Relaxed structures from a DFT study of interstitial Mg at the perfect basal screw dislocation in GaN (P63mc)

They can include metastable forms and reference structures, such as a clean host or a free molecule. Learned potentials proposed many of the starting structures, and made any amorphous part.

The defect in the dipole's cell (Ga288MgN288, charge +2), relaxed in r2SCAN:
577
Lattice="16.6421 -15.5336 1.5917 16.5744 15.5336 -1.592 0 0 12.7345" pbc="T T T"
N 23.269 7.442 -0.734
Ga 10.382 8.043 -0.578
N 21.434 4.867 -0.468
N 12.223 7.43 -0.454
Ga 21.435 8.109 -0.549
N 21.439 10.053 -0.509
Ga 12.223 5.483 -0.412
Ga 17.732 5.516 -0.358
N 17.741 7.459 -0.426
Ga 15.9 8.091 -0.398
N 15.91 10.038 -0.382
Ga 12.238 10.644 -0.437
Ga 17.745 10.688 -0.393
N 15.904 4.86 -0.331
N 17.746 12.635 -0.309
Ga 15.911 13.267 -0.265
N 12.202 2.255 -0.199
N 17.724 2.269 -0.203
Ga 15.883 2.914 -0.181
N 15.931 -0.324 0.101
N 21.536 -0.342 0.097
Ga 17.747 0.328 0.051
Ga 12.233 0.312 0.163
N 3.862 2.282 0.222
Ga 29.751 2.91 0.214
N 17.761 -2.907 0.313
Ga 15.917 -2.276 0.285
N 12.241 -2.923 0.375
Ga 21.488 -2.312 0.435
N 10.427 -0.325 0.365
Ga 23.349 0.357 0.407
N 26.039 2.22 0.372
Ga 10.409 -2.268 0.519
N 10.398 -5.502 0.634
Ga 7.607 2.902 0.572
N 7.611 4.852 0.633
Ga 26.061 5.502 0.599
Ga 23.31 -4.924 0.758
N 23.292 -2.977 0.825
Ga 24.203 8.098 0.838
Ga 6.701 -4.836 0.917
Ga 24.261 2.937 0.852
N 24.217 4.86 0.892
N 27.043 -5.546 1.028
N 6.691 -2.886 0.954
Ga 9.445 5.47 0.986
N 9.438 7.42 0.992
Ga 20.492 5.528 1.119
N 20.501 7.468 1.051
Ga 13.143 8.073 1.147
Ga 20.507 10.693 1.101
Ga 4.857 -2.261 1.174
Ga 27.091 -2.302 1.201
N 9.392 2.246 1.241
N 13.148 4.849 1.2
N 18.662 4.871 1.234
Ga 14.978 5.499 1.249
N 14.983 7.446 1.193
Ga 18.661 8.106 1.157
N 13.155 10.02 1.158
N 18.669 10.05 1.187
Ga 14.989 10.672 1.215
N 28.904 -2.943 1.275
Ga 6.644 0.356 1.324
N 20.465 2.263 1.271
N 14.998 12.62 1.314
Ga 18.666 13.276 1.29
N 27.112 -0.358 1.407
N 4.84 -0.312 1.4
N 14.965 2.262 1.424
Ga 13.128 2.904 1.383
Ga 18.631 2.928 1.363
N 32.553 -0.318 1.498
Ga 1.161 0.333 1.503
Ga 28.906 0.311 1.503
Ga 20.477 0.334 1.607
N 15.007 -13.263 1.745
N 18.68 -0.325 1.667
Ga 14.987 0.316 1.673
Ga 18.68 -12.609 1.767
N 13.171 -0.329 1.766
N 28.828 2.26 1.805
N 18.694 -10.658 1.924
Ga 15.009 -10.034 1.926
N 15.002 -2.916 1.89
Ga 13.161 -2.277 1.939
Ga 18.683 -2.28 1.894
Ga 9.441 0.317 1.949
Ga 4.794 2.929 1.855
N 13.171 -10.677 1.984
Ga 20.53 -10.024 2.017
N 15.001 -8.083 1.993
Ga 18.689 -7.445 2.017
N 18.694 -5.488 2.001
Ga 14.999 -4.866 1.985
N 20.53 -2.9 2.021
N 6.59 2.246 2.04
Ga 27.005 2.903 1.951
N 20.529 -8.072 2.118
Ga 13.16 -7.452 2.052
N 13.164 -5.503 2.062
Ga 20.531 -4.866 2.092
N 9.463 -8.087 2.213
Ga 9.47 -4.851 2.238
N 9.461 -2.904 2.151
N 24.351 -0.343 2.185
N 26.989 4.848 2.156
Ga 6.661 5.483 2.218
Ga 24.247 -7.476 2.351
N 24.259 -5.521 2.356
Ga 24.273 -2.284 2.405
N 23.266 7.46 2.448
N 7.633 -5.488 2.483
Ga 7.641 -2.249 2.536
Ga 23.264 5.52 2.492
Ga 26.1 -4.89 2.592
N 23.17 2.303 2.567
N 10.389 4.841 2.613
Ga 10.376 8.063 2.595
Ga 21.429 8.112 2.628
N 26.09 -2.933 2.72
N 21.416 4.902 2.715
N 12.215 7.437 2.729
N 21.437 10.056 2.673
Ga 12.225 10.657 2.74
N 3.927 -2.893 2.765
N 7.69 -0.309 2.756
Ga 10.374 2.898 2.832
Ga 21.36 2.977 2.819
Ga 12.219 5.488 2.771
Ga 17.728 5.519 2.818
N 17.74 7.462 2.755
Ga 15.899 8.093 2.784
N 15.909 10.04 2.803
Ga 17.744 10.689 2.789
Ga 29.811 -2.28 2.891
N 15.901 4.862 2.852
N 17.745 12.636 2.875
Ga 15.911 13.269 2.92
Ga 3.906 0.347 3.043
Ga 26.087 0.305 2.973
N 12.203 2.255 2.984
N 17.712 2.271 2.978
Ga 15.873 2.916 2.999
N 2.085 -0.31 3.07
N 29.82 -0.331 3.073
Ga 31.637 0.324 3.111
Ga 17.72 0.329 3.223
Ga 23.098 0.48 3.21
N 17.761 -13.254 3.339
N 15.913 -0.326 3.283
N 21.392 -0.315 3.315
Ga 12.232 0.312 3.343
Ga 15.931 -12.617 3.35
N 3.862 2.282 3.408
Ga 29.755 2.913 3.402
N 15.933 -10.667 3.506
Ga 17.769 -10.026 3.521
N 17.762 -2.907 3.492
Ga 15.915 -2.277 3.465
N 10.426 -0.324 3.547
N 26.003 2.248 3.536
N 21.461 -10.653 3.609
Ga 12.253 -10.035 3.598
N 17.766 -8.073 3.602
Ga 15.923 -7.448 3.584
N 15.927 -5.496 3.58
Ga 17.761 -4.863 3.58
N 12.241 -2.92 3.556
Ga 21.468 -2.29 3.618
N 12.234 -8.086 3.651
Ga 21.465 -7.447 3.723
N 21.473 -5.484 3.702
Ga 12.238 -4.866 3.658
Ga 10.408 -2.267 3.701
Ga 10.399 -7.44 3.789
N 10.4 -5.493 3.817
Ga 7.609 2.904 3.757
N 7.612 4.854 3.817
Ga 26.061 5.516 3.778
N 23.299 -8.094 3.915
Ga 23.315 -4.864 3.914
N 23.294 -2.894 3.953
Ga 24.238 2.973 4.015
Ga 24.202 8.11 4.021
Ga 6.701 -4.835 4.099
N 6.692 -2.885 4.137
N 24.213 4.892 4.067
N 27.027 -5.518 4.19
Ga 9.444 5.479 4.166
N 9.434 7.433 4.169
N 20.496 7.485 4.235
Ga 20.476 5.553 4.304
Ga 13.139 8.079 4.327
Ga 18.655 8.114 4.34
N 13.147 10.028 4.334
Ga 20.506 10.696 4.283
N 28.869 -2.927 4.447
Ga 4.858 -2.26 4.357
Ga 27.044 -2.278 4.353
N 9.393 2.246 4.426
N 13.145 4.852 4.382
N 18.65 4.886 4.417
Ga 14.975 5.503 4.432
N 14.98 7.45 4.375
N 18.668 10.056 4.37
Ga 14.984 10.676 4.396
N 27.063 -0.329 4.539
Ga 6.645 0.357 4.507
N 20.433 2.3 4.462
Ga 18.597 2.948 4.548
N 14.984 12.625 4.493
Ga 18.667 13.277 4.472
N 4.842 -0.311 4.584
N 14.961 2.265 4.609
Ga 13.124 2.907 4.566
N 32.55 -0.317 4.685
Ga 1.159 0.335 4.689
Ga 28.875 0.314 4.665
Ga 20.381 0.382 4.793
N 15.01 -13.261 4.931
N 18.627 -0.324 4.86
Ga 14.976 0.318 4.857
Ga 18.681 -12.608 4.952
N 13.164 -0.328 4.95
N 28.81 2.263 4.981
Ga 4.796 2.933 5.038
N 18.694 -10.656 5.108
Ga 15.012 -10.032 5.111
N 14.998 -2.916 5.07
Ga 13.158 -2.276 5.122
Ga 18.67 -2.281 5.078
Ga 9.443 0.317 5.133
Ga 26.987 2.907 5.125
N 13.175 -10.674 5.17
Ga 20.531 -10.021 5.198
N 15.001 -8.082 5.176
Ga 13.161 -7.45 5.237
Ga 18.689 -7.443 5.2
N 13.163 -5.502 5.246
N 18.694 -5.486 5.184
Ga 14.997 -4.866 5.167
N 20.523 -2.888 5.208
N 6.591 2.248 5.224
N 20.53 -8.068 5.298
Ga 20.531 -4.861 5.27
N 9.463 -2.9 5.335
N 26.983 4.851 5.335
N 9.463 -8.075 5.394
Ga 9.471 -4.846 5.422
N 24.434 -0.39 5.411
Ga 6.664 5.49 5.4
Ga 24.242 -7.457 5.526
N 24.251 -5.493 5.526
Ga 24.282 -2.294 5.563
N 23.262 7.478 5.63
N 7.633 -5.479 5.667
Ga 7.641 -2.248 5.72
N 23.159 2.379 5.682
Ga 23.26 5.544 5.67
Ga 26.102 -4.883 5.77
N 10.388 4.846 5.795
Ga 10.375 8.062 5.774
Ga 21.426 8.124 5.813
N 3.928 -2.89 5.948
N 26.096 -2.935 5.9
N 7.691 -0.307 5.94
N 21.408 4.932 5.897
N 12.215 7.438 5.911
N 17.739 7.469 5.94
N 21.436 10.064 5.857
Ga 12.225 10.658 5.922
Ga 23.023 0.527 6.002
Ga 10.374 2.901 6.016
Ga 21.335 3.019 5.997
N 15.897 4.865 6.035
Ga 12.22 5.489 5.954
Ga 17.722 5.528 6.006
Ga 15.896 8.097 5.967
N 15.908 10.043 5.982
Ga 17.743 10.692 5.971
Ga 29.792 -2.276 6.063
N 17.744 12.639 6.055
Ga 15.908 13.27 6.097
N 29.788 -0.326 6.246
Ga 3.908 0.348 6.226
Ga 26.094 0.31 6.158
N 12.203 2.257 6.17
N 17.702 2.277 6.169
Ga 15.864 2.921 6.187
N 2.087 -0.308 6.252
Ga 31.617 0.323 6.29
Ga 17.689 0.336 6.418
N 17.76 -13.253 6.524
Ga 15.929 -12.617 6.537
N 15.893 -0.327 6.471
N 21.394 -0.29 6.484
Ga 12.233 0.313 6.531
Ga 15.902 -2.277 6.647
N 3.863 2.284 6.59
Ga 29.74 2.909 6.584
N 15.932 -10.667 6.692
Ga 17.769 -10.026 6.704
N 12.242 -2.919 6.742
N 17.745 -2.912 6.671
N 10.428 -0.324 6.734
N 25.992 2.25 6.714
N 21.463 -10.647 6.793
Ga 12.25 -10.035 6.782
N 12.233 -8.086 6.835
N 17.764 -8.074 6.784
Ga 15.92 -7.449 6.769
N 15.922 -5.498 6.763
Ga 12.239 -4.864 6.843
Ga 17.754 -4.868 6.761
Ga 21.474 -2.285 6.789
Ga 21.466 -7.451 6.902
N 21.473 -5.487 6.879
Ga 10.409 -2.266 6.887
Ga 7.608 2.904 6.94
Ga 10.399 -7.435 6.974
N 10.4 -5.49 7.002
N 7.611 4.856 7
Ga 26.062 5.519 6.959
N 23.304 -8.083 7.096
Ga 23.312 -4.867 7.095
N 23.298 -2.889 7.134
Ga 24.24 3 7.164
N 24.213 4.91 7.234
Ga 24.201 8.103 7.211
Ga 6.701 -4.833 7.285
N 6.693 -2.883 7.322
Ga 9.442 5.479 7.348
N 9.431 7.435 7.35
N 27.027 -5.522 7.368
N 20.495 7.496 7.421
Ga 4.858 -2.26 7.541
Ga 27.043 -2.283 7.531
Ga 20.473 5.569 7.494
Ga 13.142 8.077 7.509
Ga 18.653 8.119 7.526
N 13.153 10.024 7.512
Ga 20.506 10.695 7.47
N 28.868 -2.926 7.63
N 9.392 2.247 7.609
N 20.436 2.301 7.643
N 13.148 4.851 7.566
N 18.651 4.889 7.6
Ga 14.977 5.503 7.619
N 14.983 7.45 7.56
N 18.665 10.06 7.554
Ga 14.988 10.675 7.578
N 27.03 -0.334 7.739
Ga 6.645 0.357 7.69
Ga 18.596 2.953 7.735
N 14.993 12.623 7.674
Ga 18.665 13.277 7.656
N 4.842 -0.311 7.767
N 14.965 2.266 7.8
Ga 13.127 2.906 7.753
N 32.547 -0.316 7.858
Ga 1.157 0.334 7.868
Ga 28.858 0.31 7.853
N 18.619 -0.331 8.037
Ga 20.358 0.378 7.983
N 14.998 -13.262 8.112
Ga 18.682 -12.607 8.136
N 13.168 -0.328 8.14
Ga 14.981 0.319 8.054
N 28.797 2.258 8.166
Ga 4.795 2.932 8.221
N 18.695 -10.654 8.291
Ga 15.007 -10.034 8.295
N 15 -2.915 8.261
N 20.49 -2.918 8.345
Ga 13.159 -2.276 8.31
Ga 18.644 -2.286 8.252
Ga 9.443 0.318 8.318
Ga 26.968 2.895 8.316
N 13.167 -10.677 8.355
Ga 20.532 -10.018 8.383
N 14.999 -8.084 8.361
Ga 13.158 -7.452 8.422
Ga 18.683 -7.45 8.384
N 13.163 -5.503 8.431
N 18.683 -5.493 8.368
Ga 14.997 -4.866 8.354
Ga 20.519 -4.893 8.44
N 6.591 2.248 8.407
N 20.531 -8.061 8.482
N 9.462 -2.902 8.52
N 26.971 4.84 8.52
N 9.464 -8.074 8.577
Ga 9.47 -4.85 8.609
Ga 6.663 5.488 8.582
Ga 24.24 -7.45 8.712
N 24.246 -5.475 8.72
Ga 24.309 -2.357 8.736
Ga 22.968 0.614 8.677
N 23.176 2.44 8.808
N 23.267 7.451 8.82
N 7.632 -5.483 8.853
Ga 7.641 -2.249 8.904
Ga 23.27 5.504 8.869
Ga 26.114 -4.903 8.957
N 24.395 -0.447 8.984
N 10.388 4.846 8.977
Ga 10.383 8.045 8.955
Ga 21.432 8.111 9.004
N 21.437 10.056 9.042
N 26.112 -2.958 9.088
N 3.926 -2.891 9.132
N 7.691 -0.307 9.125
N 21.406 4.935 9.079
Ga 12.223 5.484 9.138
N 12.222 7.431 9.094
N 17.741 7.466 9.126
Ga 12.239 10.649 9.105
Ga 29.804 -2.278 9.242
Ga 10.373 2.901 9.199
Ga 21.335 3.029 9.182
N 15.904 4.863 9.221
Ga 17.73 5.525 9.196
Ga 15.899 8.095 9.152
N 15.908 10.041 9.167
Ga 17.743 10.691 9.158
N 17.744 12.638 9.241
Ga 15.909 13.268 9.282
N 2.083 -0.308 9.433
N 29.805 -0.329 9.416
Ga 3.906 0.347 9.409
Ga 26.118 0.291 9.403
N 12.202 2.257 9.354
N 17.722 2.275 9.36
Ga 15.878 2.917 9.376
Ga 31.627 0.323 9.467
N 21.477 -0.307 9.603
Ga 17.727 0.334 9.627
N 17.758 -13.253 9.705
Ga 15.926 -12.618 9.716
N 15.92 -0.324 9.663
Ga 12.232 0.313 9.717
Ga 15.911 -2.276 9.838
N 3.862 2.283 9.773
Ga 29.741 2.908 9.762
N 15.93 -10.668 9.874
Ga 17.767 -10.028 9.888
N 15.925 -5.496 9.948
N 12.241 -2.922 9.927
N 17.76 -2.905 9.868
Ga 21.373 -2.395 9.935
N 10.427 -0.325 9.918
N 26 2.222 9.918
N 21.463 -10.649 9.975
Ga 12.24 -10.041 9.967
N 12.229 -8.091 10.02
N 17.763 -8.076 9.969
Ga 15.92 -7.449 9.952
Ga 12.237 -4.868 10.028
Ga 17.758 -4.864 9.952
Ga 21.465 -7.444 10.089
N 21.471 -5.47 10.068
Ga 10.408 -2.267 10.071
Ga 7.607 2.904 10.122
Ga 10.393 -7.447 10.163
N 10.398 -5.499 10.189
N 7.612 4.856 10.182
Ga 26.037 5.476 10.15
N 23.302 -8.084 10.277
Ga 23.314 -4.856 10.303
N 23.282 -2.846 10.364
Ga 24.207 2.833 10.44
N 24.194 4.801 10.44
Ga 24.201 8.097 10.393
N 27.045 -5.543 10.546
Ga 6.701 -4.835 10.469
N 6.691 -2.885 10.506
Ga 9.445 5.476 10.534
N 9.439 7.432 10.538
N 20.5 7.478 10.612
Ga 4.857 -2.261 10.725
Ga 27.074 -2.301 10.718
Mg 23.26 -0.735 10.682
N 13.15 4.849 10.75
Ga 20.49 5.543 10.695
N 14.984 7.447 10.744
Ga 13.143 8.072 10.695
Ga 18.659 8.11 10.712
N 13.153 10.019 10.703
N 18.668 10.053 10.738
Ga 20.507 10.692 10.653
N 28.896 -2.938 10.81
N 9.391 2.246 10.791
N 20.486 2.293 10.821
N 18.663 4.878 10.787
Ga 14.979 5.5 10.802
Ga 14.989 10.672 10.765
Ga 18.666 13.275 10.84
N 27.115 -0.359 10.926
Ga 6.644 0.357 10.874
Ga 13.129 2.904 10.935
Ga 18.638 2.937 10.925
N 14.996 12.62 10.861
N 4.84 -0.312 10.95
N 32.547 -0.316 11.042
Ga 28.908 0.309 11.037
N 14.966 2.263 10.981
Ga 1.158 0.333 11.052
N 18.718 -0.313 11.222
Ga 14.985 0.318 11.235
Ga 20.52 0.377 11.184
N 15 -13.262 11.293
Ga 18.68 -12.609 11.318
N 13.171 -0.329 11.322
N 28.817 2.257 11.35
N 15.001 -2.916 11.445
Ga 4.794 2.931 11.405
N 13.168 -10.679 11.535
N 18.694 -10.657 11.475
Ga 15.007 -10.035 11.477
N 15 -8.084 11.544
Ga 14.998 -4.867 11.538
Ga 13.16 -2.277 11.493
Ga 18.674 -2.27 11.453
Ga 9.441 0.317 11.5
Ga 26.987 2.89 11.504
Ga 20.531 -10.022 11.564
Ga 13.159 -7.454 11.604
Ga 18.685 -7.449 11.568
N 13.164 -5.505 11.614
N 18.689 -5.493 11.552
N 20.514 -2.908 11.577
N 6.59 2.248 11.589
N 20.53 -8.068 11.662
Ga 20.523 -4.883 11.65
N 9.461 -2.904 11.703
N 26.979 4.837 11.706
N 9.454 -8.104 11.764
Ga 9.469 -4.851 11.792
Ga 6.663 5.484 11.767
Ga 24.245 -7.467 11.893
N 24.263 -5.495 11.898
N 7.632 -5.489 12.036
Ga 23.273 5.496 12.044
Ga 26.147 -4.955 12.147
Ga 24.436 -2.452 12.145
Ga 7.64 -2.249 12.088
N 24.556 -0.55 12.084
N 23.226 2.171 12.159
N 10.389 4.842 12.162
N 26.221 -3.027 12.291
N 3.927 -2.894 12.316
N 7.689 -0.308 12.308
Ga 29.807 -2.283 12.433
Ga 10.374 2.898 12.382
Ga 21.432 2.923 12.384
N 2.084 -0.31 12.618
N 29.814 -0.333 12.618
Ga 3.906 0.346 12.593
Ga 26.197 0.259 12.567
Ga 31.634 0.322 12.659
N 17.759 -13.254 12.888
Ga 15.927 -12.618 12.899
N 15.931 -10.669 13.056
Ga 12.244 -10.041 13.148
Ga 17.768 -10.028 13.072
Ga 15.922 -7.449 13.136
N 15.927 -5.497 13.131
Ga 17.76 -4.864 13.134
N 21.461 -10.65 13.159
N 12.23 -8.091 13.202
N 17.765 -8.076 13.153
Ga 12.237 -4.869 13.21
Ga 10.393 -7.451 13.339
Ga 21.46 -7.462 13.275
N 21.464 -5.503 13.255
N 23.304 -8.09 13.462
